Relaxed point defects in AgScO2 (R-3m)

Each is one defect in a periodic cell, named by the atoms that it adds and removes. Nearby atoms may have rearranged, and its site needn't be the most stable one. Unless it was free, the lattice is the bulk crystal's, which may come from another functional.

One Sc vacancy (Ag16O32Sc15, charge -2, atomic moments summing to 1 μB), relaxed in r2SCAN:
63
Lattice="6.4075 -3.6993 -6.2018 0 7.3987 -6.2018 6.4075 3.6993 6.2018" pbc="T T T"
O 6.409 3.698 -10.348
O 6.407 1.868 -8.282
O 4.823 4.612 -8.287
O 7.99 4.612 -8.286
Ag 3.204 1.849 -6.202
Ag 6.407 1.793 -6.228
Ag 1.612 4.617 -6.203
Ag 11.203 4.616 -6.203
Ag 4.755 4.65 -6.233
Ag 8.055 4.65 -6.233
Ag 0 7.398 -6.201
Ag 3.222 7.397 -6.202
Ag 6.407 7.397 -6.202
O 6.408 1.6 -4.232
O 4.593 4.746 -4.236
O 8.225 4.748 -4.236
O 4.791 -0.944 -4.135
O 8.025 -0.944 -4.136
O 3.189 1.842 -4.148
O 9.627 1.842 -4.146
O 1.577 4.62 -4.136
O 11.239 4.621 -4.136
O 3.195 7.422 -4.135
O 6.408 7.416 -4.15
O 9.622 7.422 -4.135
Sc 6.407 -1.832 -3.132
Sc 1.618 0.933 -3.073
Sc 11.197 0.933 -3.073
Sc 4.845 0.998 -3.101
Sc 7.969 0.997 -3.1
Sc 0 3.699 -3.102
Sc 3.288 3.699 -3.102
Sc 9.526 3.699 -3.101
Sc 4.845 6.398 -3.103
Sc 7.969 6.399 -3.102
Sc 1.619 6.461 -3.129
Sc 11.197 6.462 -3.129
Sc 6.407 9.231 -3.071
O 3.194 -0.025 -2.067
O 6.406 -0.018 -2.052
O 9.62 -0.025 -2.067
O 1.575 2.776 -2.069
O 11.238 2.776 -2.069
O 3.188 5.555 -2.054
O 9.625 5.556 -2.054
O 4.79 8.341 -2.069
O 8.023 8.341 -2.069
O 4.589 2.649 -1.967
O 8.221 2.651 -1.969
O 6.406 5.797 -1.971
Ag 9.592 0 0
Ag 4.758 2.746 0.029
Ag 8.059 2.746 0.029
Ag 1.611 2.78 -0.001
Ag 11.203 2.779 -0.001
Ag 3.203 5.548 0.001
Ag 6.407 5.603 0.026
O 4.825 2.784 2.081
O 7.991 2.785 2.082
O 6.408 5.529 2.08
Sc 3.203 1.85 3.1
Sc 9.611 1.85 3.099
O 6.407 3.699 4.148
